Relaxed structures from a DFT study of La on Hf's site in a stack of monoclinic HfO2(001) between Ti3AlC(001) electrodes

They can include metastable forms and reference structures, such as a clean host or a free molecule. Learned potentials proposed many of the starting structures, and made any amorphous part.

A periodic cell (Al24C16Hf59LaO120Ti56, net moment 0.6 μB), relaxed in r2SCAN:
276
Lattice="11.465 0 0 0.1213 11.555 0 -0.1703 -0.0264 27.0617" pbc="T T T"
Al 5.259 0.044 0.005
Ti 2.588 6.076 0.04
Al 8.364 8.84 0.019
Al 10.996 0.038 0.059
Al 8.276 3.1 0.223
Al 5.427 5.798 0.213
Al 2.529 8.817 0.172
Ti 1.065 1.589 1.824
Ti 3.896 1.582 1.847
Ti 6.86 10.227 1.822
C 2.45 0.126 1.946
Ti 1.099 4.433 1.874
Ti 9.713 7.319 1.929
C 8.195 0.113 2.012
Ti 6.742 1.531 2.008
Ti 9.659 1.548 2.049
C 11.097 3.003 2.039
Ti 3.913 4.413 2.029
Ti 1.061 7.285 2.041
Ti 6.894 7.373 1.982
C 5.419 8.771 1.985
C 11.158 8.777 2.011
Ti 4.03 10.247 2.001
Ti 9.706 10.199 1.976
C 5.364 3.005 2.084
Ti 9.725 4.49 2.127
C 2.527 5.887 2.104
C 8.269 5.892 2.073
Ti 3.994 7.311 2.126
Ti 1.121 10.238 2.069
Ti 6.815 4.461 2.23
Ti 2.525 0.227 4.049
Ti 8.108 0.028 4.082
Al 5.325 0.111 4.097
Al 11.066 0.132 4.071
Al 2.498 2.999 4.115
Al 8.241 2.984 4.147
Ti 11.221 3.055 4.128
Ti 11.073 8.69 4.11
Al 2.564 8.767 4.098
Al 8.286 8.774 4.109
Ti 5.52 8.858 4.091
Ti 5.266 2.914 4.165
Ti 2.442 5.779 4.175
Al 5.392 5.9 4.168
Al 11.131 5.888 4.166
Ti 8.328 5.991 4.202
Ti 1.135 10.218 6.015
C 2.467 0.113 6.137
Ti 9.661 1.534 6.108
Ti 3.972 7.343 6.149
Ti 9.703 10.18 6.143
C 8.201 0.104 6.154
Ti 1.097 1.602 6.242
C 11.091 2.999 6.216
Ti 6.823 4.438 6.17
Ti 9.723 4.487 6.249
C 5.425 8.779 6.171
C 11.15 8.774 6.222
Ti 4.06 10.277 6.187
Ti 6.718 1.476 6.255
C 5.379 2.989 6.265
Ti 3.909 4.412 6.268
C 2.529 5.895 6.279
Ti 1.053 7.285 6.287
Ti 6.889 7.374 6.291
Ti 6.874 10.213 6.34
Ti 3.91 1.554 6.367
C 8.255 5.896 6.361
Ti 9.693 7.348 6.427
Ti 1.09 4.435 6.454
Al 11.057 0.032 8.009
Al 8.246 2.907 8.023
Al 2.556 8.889 8.015
Al 5.386 5.874 8.11
Ti 2.271 -0.006 8.236
Ti 8.295 0.171 8.243
Al 5.315 0.074 8.334
Ti 11.072 2.744 8.336
Al 2.572 3.056 8.292
Ti 5.32 3.2 8.345
Al 11.077 5.857 8.272
Ti 5.364 8.624 8.253
Ti 2.646 6.171 8.422
Al 8.386 8.968 8.376
Ti 11.312 8.967 8.355
Ti 8.214 5.471 8.515
O 3.58 3.23 9.892
O 2.51 0.784 9.953
O 8.151 1.082 10.035
O 10.413 5.83 9.996
O 5.761 8.304 10.119
O 0.176 2.333 10.226
O 11.286 8.573 10.274
O 5.321 11.477 10.303
O 2.587 6.725 10.441
O 7.579 4.889 10.481
Hf 6.415 6.48 10.89
Hf 1.827 8.53 10.894
Hf 4.092 1.565 11.003
Hf 11.028 4.104 10.957
Hf 0.898 0.585 11.144
Hf 7.77 2.913 11.073
Hf 8.773 11.053 11.083
Hf 3.241 4.951 11.213
O 5.828 2.574 11.439
Hf 10.184 7.332 11.401
Hf 5.461 9.775 11.413
O 10.593 11.473 11.537
O 8.153 7.264 11.613
O 1.287 4.679 11.717
O 3.518 9.382 11.682
O 9.577 3.264 12.078
O 5.121 5.389 12.083
O 7.406 10.003 12.246
O 2.87 0.694 12.406
O 0.632 7.591 12.408
O 7.966 0.916 12.526
O 3.579 3.174 12.535
O 1.274 10.17 12.504
O 10.46 5.602 12.629
O 5.862 7.848 12.637
O 0.719 1.85 12.725
O 9.75 8.62 12.999
O 7.386 3.877 13.052
O 2.907 6.046 13.134
O 5.15 10.773 13.214
Hf 5.439 3.558 13.454
Hf 7.74 8.208 13.506
Hf 3.104 10.448 13.542
La 10.11 1.3 13.552
Hf 0.91 5.823 13.582
Hf 2.293 2.23 13.937
Hf 9.062 4.612 13.91
Hf 4.556 6.857 13.934
Hf 0.037 9.124 13.947
Hf 6.928 11.521 13.957
O 5.795 1.73 14.245
O 8.221 6.412 14.312
O 3.586 8.612 14.31
O 1.319 3.997 14.359
O 10.563 10.819 14.417
O 5.446 5.159 14.836
O 7.792 9.789 14.896
O 3.094 0.526 14.971
O 9.944 3.077 15.009
O 0.954 7.451 14.971
O 3.901 3.111 15.182
O 10.86 5.448 15.209
O 6.251 7.741 15.212
O 1.683 10.023 15.194
O 8.394 0.773 15.288
O 0.999 1.824 15.624
O 7.951 4.263 15.717
O 10.356 8.75 15.744
O 3.569 6.562 15.83
O 5.887 11.209 15.822
Hf 4.779 1.414 16.146
Hf 0.214 3.724 16.147
Hf 7.126 6.064 16.16
Hf 2.581 8.331 16.176
Hf 9.477 10.619 16.152
Hf 1.615 0.102 16.575
Hf 8.51 2.463 16.555
Hf 3.965 4.719 16.563
Hf 10.89 7.024 16.595
Hf 6.309 9.369 16.57
O 6.501 2.17 16.919
O 1.969 4.43 16.937
O 4.308 9.1 16.928
O 8.868 6.673 17.009
O 11.21 11.289 16.987
O 10.411 2.685 17.52
O 5.852 5.03 17.532
O 3.519 0.389 17.552
O 1.316 7.308 17.571
O 8.203 9.618 17.55
O 8.821 0.547 17.822
O 4.238 2.845 17.791
O 11.172 5.152 17.835
O 6.598 7.486 17.829
O 2.044 9.78 17.849
O 1.251 1.155 18.367
O 8.147 3.508 18.369
O 10.507 8.097 18.412
O 5.94 10.345 18.438
O 3.609 5.685 18.461
Hf 6.14 3.152 18.748
Hf 10.702 0.825 18.757
Hf 1.603 5.434 18.789
Hf 8.496 7.767 18.801
Hf 3.942 10.07 18.795
Hf 2.996 1.809 19.188
Hf 9.877 4.165 19.184
Hf 5.339 6.464 19.206
Hf 0.771 8.749 19.222
Hf 7.686 11.076 19.19
O 6.629 1.34 19.547
O 2.005 3.576 19.538
O 4.339 8.229 19.558
O 11.373 10.591 19.648
O 9.059 6.022 19.713
O 10.759 2.489 20.075
O 3.889 0.135 20.156
O 6.269 4.772 20.184
O 1.664 7.07 20.163
O 8.577 9.399 20.18
O 9.251 0.394 20.394
O 4.68 2.735 20.36
O 7.014 7.344 20.432
O 0.133 5.014 20.473
O 2.458 9.636 20.554
O 8.777 3.835 20.971
O 11.146 8.41 21.039
O 6.636 10.797 21.025
O 1.94 1.463 21.077
O 4.355 6.168 21.079
Hf 5.528 1.004 21.341
Hf 0.996 3.293 21.359
Hf 3.394 7.938 21.449
Hf 10.291 10.279 21.417
Hf 7.915 5.646 21.454
Hf 9.236 2.033 21.735
Hf 4.848 4.319 21.807
Hf 0.227 6.631 21.835
Hf 7.1 8.989 21.837
Hf 2.458 11.217 21.929
O 2.799 3.93 22.137
O 7.275 1.626 22.239
O 5.086 8.732 22.219
O 0.508 10.885 22.409
O 11.125 2.274 22.538
O 9.724 5.944 22.535
O 2.096 6.852 22.689
O 4.23 0.029 22.788
O 9.059 9.214 22.782
O 5.027 2.447 22.898
O 6.673 4.625 22.855
O 9.555 0.219 22.96
O 7.417 7.189 22.981
O 0.537 4.718 23.146
O 2.837 9.332 23.3
O 8.851 3.133 23.591
O 11.313 7.751 23.628
O 4.424 5.308 23.68
O 6.773 10.07 23.686
O 1.933 0.708 23.885
Hf 2.476 4.874 23.937
Hf -0.072 0.834 23.986
Hf 6.963 2.539 24.085
Hf 9.3 7.377 24.061
Hf 4.792 9.786 24.111
Hf 3.765 1.585 24.323
Hf 10.305 4.283 24.287
Hf 6.123 6.175 24.435
Hf 8.636 10.665 24.384
Hf 1.604 8.142 24.501
O 5.318 7.979 24.878
O 7.607 0.81 24.966
O 2.643 3.202 25.031
O 8.154 5.978 25.029
O 11.13 2.59 25.067
O 2.236 6.396 25.185
O 5.342 2.375 25.311
O 10.556 11.226 25.329
O 9.043 8.855 25.43
O 4.292 11.454 25.413
Al 2.396 3.037 26.947
Al 10.876 5.82 26.945
Ti 5.156 8.492 26.907
Ti 2.515 11.436 26.919
Ti 7.903 0.379 26.982
Ti 10.859 3.02 26.962
Ti 7.974 5.687 26.983
Ti 11.013 8.732 26.972
Ti 5.441 3.102 27.059

A periodic cell (Al24C16Hf59LaO120Ti56), relaxed in HSE06:
276
Lattice="11.465 0 0 0.1213 11.555 0 -0.1703 -0.0264 27.0617" pbc="T T T"
Al 5.235 0.037 0.029
Ti 5.589 3.124 0.015
Al 8.368 8.85 0.037
Al 10.974 0.013 0.058
Ti 2.564 6.069 0.063
Al 8.26 3.114 0.246
Al 5.42 5.794 0.228
Al 2.502 8.807 0.201
Ti 1.04 1.583 1.819
Ti 3.883 1.58 1.848
Ti 6.842 10.23 1.83
Ti 1.087 4.423 1.883
C 2.433 0.132 1.969
C 8.177 0.104 2.017
Ti 6.741 1.543 2.011
Ti 3.892 4.409 2.02
Ti 9.696 7.317 1.955
Ti 6.866 7.372 1.973
C 5.4 8.782 2.009
C 11.139 8.776 2.05
Ti 4.01 10.248 2.015
Ti 9.694 10.207 1.99
Ti 9.644 1.537 2.061
C 5.348 3.006 2.092
C 11.078 2.999 2.056
Ti 9.71 4.487 2.131
C 2.511 5.884 2.111
C 8.253 5.894 2.081
Ti 1.051 7.283 2.064
Ti 3.983 7.302 2.124
Ti 1.114 10.234 2.089
Ti 6.795 4.467 2.232
Ti 8.093 0.026 4.075
Al 5.313 0.115 4.092
Al 11.054 0.133 4.074
Ti 2.515 0.232 4.051
Al 2.483 2.995 4.112
Al 8.225 2.981 4.141
Ti 11.218 3.05 4.133
Ti 11.045 8.694 4.12
Al 2.549 8.76 4.098
Al 8.265 8.774 4.104
Ti 5.513 8.866 4.091
Ti 5.241 2.913 4.16
Ti 2.424 5.758 4.165
Al 5.37 5.903 4.162
Al 11.116 5.887 4.163
Ti 8.319 5.996 4.197
Ti 1.121 10.215 6.005
C 2.45 0.117 6.128
C 8.188 0.105 6.137
Ti 9.654 1.529 6.097
Ti 6.804 4.435 6.144
Ti 3.952 7.349 6.138
Ti 9.682 10.175 6.133
Ti 6.704 1.475 6.237
Ti 1.075 1.604 6.243
C 5.366 2.984 6.25
C 11.073 3.007 6.206
Ti 9.7 4.487 6.237
C 2.515 5.886 6.245
C 5.407 8.782 6.151
C 11.133 8.768 6.212
Ti 4.049 10.282 6.174
Ti 3.892 4.408 6.263
C 8.23 5.901 6.336
Ti 1.045 7.283 6.274
Ti 6.873 7.384 6.269
Ti 6.851 10.222 6.323
Ti 3.901 1.552 6.362
Ti 9.678 7.34 6.429
Ti 1.069 4.437 6.461
Al 11.049 0.017 7.99
Al 8.224 2.892 7.987
Al 2.538 8.89 7.984
Al 5.376 5.884 8.073
Ti 2.262 -0.007 8.22
Ti 8.288 0.168 8.214
Ti 5.348 8.632 8.22
Al 5.307 0.073 8.312
Ti 11.061 2.7 8.295
Al 2.551 3.033 8.261
Ti 5.262 3.237 8.32
Al 11.065 5.867 8.255
Al 8.371 8.977 8.344
Ti 11.303 8.958 8.331
Ti 2.635 6.198 8.351
Ti 8.184 5.444 8.473
O 2.504 0.798 9.927
O 3.588 3.245 9.87
O 8.153 1.107 10.004
O 10.479 5.83 10.004
O 5.724 8.286 10.085
O 0.17 2.344 10.195
O 11.294 8.563 10.246
O 5.314 11.475 10.291
O 2.568 6.688 10.382
O 7.584 4.884 10.458
Hf 6.434 6.482 10.858
Hf 1.834 8.513 10.865
Hf 4.096 1.564 10.976
Hf 11.041 4.103 10.95
Hf 0.888 0.587 11.112
Hf 7.774 2.927 11.062
Hf 8.767 11.08 11.057
Hf 3.263 4.957 11.211
O 5.833 2.569 11.445
Hf 10.201 7.328 11.388
Hf 5.468 9.764 11.388
O 10.585 11.485 11.531
O 8.167 7.26 11.598
O 1.304 4.666 11.713
O 3.524 9.362 11.67
O 9.586 3.266 12.069
O 5.136 5.395 12.069
O 7.415 10.005 12.223
O 2.877 0.699 12.383
O 0.64 7.588 12.39
O 7.979 0.915 12.516
O 3.591 3.178 12.524
O 1.285 10.162 12.492
O 10.48 5.593 12.624
O 5.882 7.849 12.618
O 0.718 1.835 12.711
O 7.398 3.878 13.038
O 9.764 8.609 12.99
O 2.924 6.056 13.101
O 5.158 10.774 13.181
Hf 5.454 3.553 13.442
La 10.111 1.296 13.542
Hf 7.758 8.207 13.488
Hf 3.114 10.448 13.518
Hf 0.927 5.822 13.569
Hf 2.295 2.23 13.92
Hf 9.074 4.611 13.91
Hf 4.572 6.863 13.925
Hf 0.047 9.129 13.938
Hf 6.931 11.517 13.947
O 5.81 1.73 14.247
O 8.23 6.41 14.306
O 3.604 8.617 14.308
O 1.333 4.001 14.357
O 10.576 10.823 14.414
O 5.451 5.16 14.826
O 7.795 9.789 14.883
O 3.096 0.528 14.954
O 9.953 3.069 15.003
O 0.959 7.454 14.958
O 3.913 3.104 15.175
O 10.875 5.444 15.205
O 6.263 7.736 15.204
O 1.7 10.02 15.184
O 8.407 0.767 15.281
O 1.013 1.827 15.613
O 7.963 4.26 15.708
O 10.367 8.751 15.735
O 3.568 6.554 15.803
O 5.886 11.2 15.799
Hf 4.789 1.411 16.137
Hf 0.225 3.719 16.141
Hf 9.489 10.616 16.145
Hf 7.136 6.06 16.154
Hf 2.591 8.327 16.164
Hf 1.621 0.103 16.567
Hf 8.517 2.457 16.555
Hf 3.971 4.718 16.558
Hf 10.893 7.023 16.591
Hf 6.314 9.367 16.567
O 6.51 2.16 16.926
O 1.978 4.425 16.941
O 4.317 9.086 16.937
O 8.876 6.672 17.011
O 11.219 11.293 16.986
O 3.521 0.393 17.544
O 10.414 2.689 17.52
O 5.856 5.031 17.528
O 8.204 9.621 17.546
O 1.318 7.313 17.564
O 8.835 0.544 17.823
O 4.253 2.845 17.79
O 11.185 5.149 17.835
O 6.613 7.483 17.827
O 2.058 9.778 17.845
O 1.26 1.161 18.356
O 8.156 3.509 18.364
O 3.617 5.7 18.443
O 10.513 8.098 18.403
O 5.947 10.358 18.421
Hf 6.152 3.153 18.749
Hf 10.714 0.828 18.756
Hf 1.616 5.437 18.782
Hf 8.507 7.769 18.801
Hf 3.952 10.072 18.791
Hf 3.002 1.816 19.187
Hf 9.885 4.167 19.189
Hf 5.347 6.469 19.209
Hf 0.775 8.754 19.221
Hf 7.69 11.082 19.193
O 2.021 3.586 19.549
O 6.645 1.346 19.563
O 4.358 8.238 19.573
O 11.375 10.59 19.647
O 9.07 6.024 19.722
O 10.763 2.489 20.081
O 3.888 0.142 20.157
O 6.271 4.777 20.186
O 1.664 7.073 20.162
O 8.576 9.405 20.185
O 9.261 0.394 20.399
O 4.695 2.733 20.368
O 7.027 7.344 20.435
O 0.145 5.011 20.477
O 2.47 9.633 20.557
O 8.784 3.837 20.974
O 11.147 8.409 21.031
O 6.631 10.796 21.016
O 1.938 1.467 21.063
O 4.353 6.165 21.069
Hf 5.538 1.007 21.352
Hf 1.007 3.296 21.364
Hf 3.399 7.935 21.45
Hf 10.293 10.277 21.417
Hf 7.925 5.647 21.46
Hf 9.23 2.031 21.744
Hf 4.855 4.322 21.818
Hf 0.229 6.628 21.836
Hf 7.097 8.999 21.854
Hf 2.468 11.229 21.923
O 2.809 3.928 22.157
O 5.087 8.723 22.246
O 7.277 1.627 22.265
O 0.513 10.895 22.395
O 11.115 2.308 22.56
O 9.735 5.948 22.564
O 2.096 6.849 22.692
O 4.234 0.032 22.792
O 9.06 9.226 22.795
O 5.037 2.451 22.919
O 6.677 4.644 22.856
O 9.563 0.223 22.971
O 7.434 7.195 22.981
O 0.553 4.726 23.16
O 2.839 9.326 23.316
O 8.851 3.13 23.603
O 11.32 7.77 23.61
O 4.436 5.33 23.679
O 6.775 10.084 23.688
O 1.941 0.731 23.84
Hf 2.492 4.887 23.949
Hf -0.064 0.817 23.973
Hf 6.966 2.541 24.122
Hf 9.307 7.41 24.059
Hf 4.79 9.781 24.127
Hf 3.764 1.587 24.337
Hf 10.336 4.217 24.301
Hf 6.141 6.193 24.449
Hf 8.642 10.676 24.424
Hf 1.592 8.133 24.506
O 5.356 8.005 24.923
O 7.618 0.81 25
O 2.649 3.209 25.036
O 11.141 2.557 25.094
O 8.161 6.025 25.056
O 2.279 6.414 25.207
O 5.342 2.361 25.336
O 10.616 11.182 25.311
O 8.983 8.848 25.426
O 4.269 11.448 25.42
Ti 7.874 0.414 27.028
Al 2.381 3.034 26.961
Ti 10.84 3.018 26.983
Ti 7.962 5.695 27
Al 10.872 5.826 26.96
Ti 5.15 8.468 26.96
Ti 2.512 11.42 26.957
Ti 11.045 8.698 27.057
